Relaxed structures from a DFT study of S at the Σ19 (331)[1-10] symmetric tilt grain boundary in fcc Cu

They can include metastable forms and reference structures, such as a clean host or a free molecule. Learned potentials proposed many of the starting structures, and made any amorphous part.

A bicrystal and its third vector (Cu224S), relaxed in r2SCAN:
225
Lattice="10.1135 0 0.0002 5.0567 11.0209 0.0143 0.0004 0.0303 23.518" pbc="T T T"
Cu 6.32 10.591 0.044
Cu 8.845 10.594 0.047
Cu 11.379 10.595 0.047
Cu 13.904 10.59 0.044
Cu 3.791 7.363 0.927
Cu 6.319 7.361 0.928
Cu 8.847 7.37 0.928
Cu 11.377 7.369 0.929
Cu 2.528 1.464 1.1
Cu 5.055 1.465 1.104
Cu 7.582 1.463 1.1
Cu 10.111 1.461 1.094
Cu 3.791 3.488 1.738
Cu 6.318 3.487 1.739
Cu 8.847 3.488 1.724
Cu 11.374 3.488 1.723
Cu 5.056 9.266 1.762
Cu 7.583 9.271 1.765
Cu 10.112 9.276 1.77
Cu 12.641 9.272 1.766
Cu 5.055 5.631 2.313
Cu 7.583 5.633 2.312
Cu 10.112 5.637 2.309
Cu 12.641 5.633 2.311
Cu 1.261 0.128 2.706
Cu 3.789 0.135 2.721
Cu 6.321 0.135 2.721
Cu 8.849 0.129 2.706
Cu 3.791 7.697 3.339
Cu 6.32 7.697 3.34
Cu 8.849 7.704 3.341
Cu 11.375 7.705 3.342
Cu 2.525 2.156 3.478
Cu 5.055 2.154 3.496
Cu 7.585 2.156 3.478
Cu 10.112 2.153 3.469
Cu 3.792 4.244 4.119
Cu 6.318 4.243 4.119
Cu 8.847 4.245 4.101
Cu 11.377 4.245 4.101
Cu 5.055 9.688 4.274
Cu 7.584 9.692 4.281
Cu 10.112 9.701 4.292
Cu 12.641 9.692 4.281
Cu 5.055 6.256 4.92
Cu 7.585 6.257 4.915
Cu 10.112 6.257 4.911
Cu 12.639 6.257 4.914
Cu 1.263 0.682 5.124
Cu 8.849 0.682 5.124
Cu 3.787 0.689 5.158
Cu 6.325 0.689 5.158
Cu 2.529 2.752 5.846
Cu 7.583 2.752 5.846
Cu 10.113 2.756 5.828
Cu 3.791 8.257 5.848
Cu 6.32 8.257 5.849
Cu 5.056 2.745 5.875
Cu 8.851 8.262 5.855
Cu 11.374 8.262 5.855
Cu 8.847 4.813 6.545
Cu 11.378 4.813 6.545
Cu 3.793 4.812 6.561
Cu 6.318 4.812 6.561
Cu 5.055 10.247 6.769
Cu 7.588 10.253 6.789
Cu 10.112 10.265 6.807
Cu 12.638 10.252 6.789
Cu 5.056 6.829 7.419
Cu 7.581 6.829 7.415
Cu 10.112 6.827 7.413
Cu 12.643 6.828 7.416
Cu 1.263 1.249 7.534
Cu 8.848 1.25 7.533
Cu 3.789 1.254 7.615
Cu 6.323 1.254 7.615
Cu 5.056 3.349 8.248
Cu 2.544 3.362 8.217
Cu 7.567 3.362 8.217
Cu 10.112 3.356 8.201
Cu 6.323 8.811 8.374
Cu 8.853 8.812 8.386
Cu 11.372 8.812 8.385
Cu 13.902 8.81 8.375
Cu 3.798 5.372 8.995
Cu 6.314 5.372 8.994
Cu 8.835 5.375 8.97
Cu 11.39 5.375 8.97
Cu 5.056 10.826 9.318
Cu 7.599 10.846 9.398
Cu 12.626 10.845 9.397
Cu 10.112 10.873 9.427
Cu 1.353 1.983 9.829
Cu 8.758 1.983 9.829
Cu 5.056 7.245 9.94
Cu 10.113 7.235 9.939
Cu 12.645 7.25 9.935
Cu 7.581 7.251 9.934
Cu 3.811 2.015 10.005
Cu 6.299 2.015 10.004
Cu 2.543 4.085 10.646
Cu 7.569 4.084 10.646
Cu 10.113 4.179 10.608
Cu 5.056 4.065 10.655
Cu 6.317 9.127 10.828
Cu 8.852 9.131 10.834
Cu 11.374 9.132 10.834
Cu 13.91 9.126 10.828
S 10.112 2.159 11.62
Cu 3.797 5.992 11.71
Cu 6.315 5.992 11.709
Cu 8.835 6.034 11.715
Cu 11.389 6.033 11.716
Cu 1.371 0.357 11.789
Cu 3.825 0.421 11.818
Cu 6.289 0.422 11.818
Cu 8.743 0.355 11.789
Cu 3.8 3.735 12.717
Cu 6.314 3.736 12.718
Cu 8.814 3.821 12.794
Cu 11.414 3.82 12.793
Cu 7.593 9.546 12.878
Cu 10.114 9.542 12.88
Cu 12.634 9.546 12.878
Cu 5.057 9.566 12.874
Cu 5.058 1.802 13.535
Cu 3.796 7.552 13.539
Cu 6.32 7.552 13.54
Cu 2.555 1.805 13.587
Cu 7.561 1.806 13.586
Cu 8.848 7.551 13.565
Cu 11.38 7.551 13.566
Cu 10.115 1.815 13.796
Cu 5.057 5.438 14.137
Cu 2.539 5.441 14.156
Cu 7.574 5.441 14.158
Cu 10.114 5.46 14.197
Cu 6.334 10.898 14.509
Cu 8.853 10.918 14.484
Cu 11.375 10.918 14.484
Cu 13.894 10.898 14.509
Cu 3.797 3.372 15.142
Cu 6.318 3.372 15.143
Cu 8.836 3.392 15.205
Cu 11.392 3.393 15.205
Cu 5.057 8.897 15.281
Cu 7.59 8.897 15.287
Cu 10.114 8.907 15.286
Cu 12.639 8.898 15.288
Cu 3.792 6.823 15.936
Cu 6.323 6.823 15.937
Cu 8.85 6.827 15.959
Cu 11.379 6.827 15.959
Cu 10.113 1.337 16.142
Cu 2.524 1.361 16.079
Cu 5.057 1.364 16.061
Cu 7.59 1.36 16.079
Cu 5.057 4.808 16.732
Cu 2.538 4.816 16.759
Cu 7.577 4.816 16.759
Cu 10.114 4.817 16.777
Cu 8.848 10.377 16.937
Cu 11.378 10.377 16.937
Cu 6.324 10.358 16.955
Cu 13.903 10.357 16.955
Cu 3.79 2.797 17.65
Cu 6.323 2.797 17.651
Cu 8.847 2.799 17.681
Cu 11.38 2.799 17.681
Cu 5.056 8.311 17.663
Cu 7.586 8.318 17.671
Cu 10.113 8.324 17.668
Cu 12.64 8.318 17.671
Cu 3.797 6.259 18.382
Cu 6.316 6.26 18.382
Cu 8.847 6.261 18.393
Cu 11.379 6.262 18.393
Cu 2.526 0.796 18.586
Cu 5.056 0.801 18.58
Cu 7.587 0.796 18.587
Cu 10.113 0.79 18.608
Cu 2.531 4.237 19.242
Cu 5.056 4.234 19.226
Cu 7.582 4.236 19.243
Cu 10.113 4.237 19.252
Cu 6.32 9.807 19.403
Cu 8.849 9.814 19.395
Cu 11.377 9.814 19.395
Cu 13.905 9.806 19.403
Cu 5.056 7.725 20.041
Cu 7.583 7.725 20.043
Cu 10.113 7.728 20.042
Cu 12.642 7.725 20.042
Cu 1.264 2.239 20.18
Cu 3.791 2.239 20.167
Cu 6.321 2.239 20.167
Cu 8.848 2.239 20.18
Cu 3.793 5.698 20.804
Cu 6.319 5.697 20.804
Cu 8.848 5.699 20.813
Cu 11.377 5.699 20.813
Cu 2.525 0.177 21.195
Cu 5.056 0.18 21.197
Cu 7.587 0.178 21.195
Cu 10.113 0.177 21.203
Cu 5.055 3.812 21.742
Cu 2.528 3.812 21.751
Cu 7.584 3.812 21.752
Cu 10.113 3.813 21.759
Cu 6.318 9.057 21.787
Cu 8.846 9.061 21.784
Cu 11.38 9.061 21.784
Cu 13.907 9.057 21.786
Cu 5.056 7.031 22.418
Cu 7.582 7.036 22.419
Cu 10.113 7.04 22.42
Cu 12.644 7.036 22.419
Cu 1.266 1.91 22.592
Cu 3.793 1.909 22.586
Cu 6.318 1.91 22.586
Cu 8.847 1.909 22.592
Cu 3.793 5.138 23.466
Cu 6.32 5.137 23.467
Cu 8.848 5.148 23.466
Cu 11.378 5.149 23.465
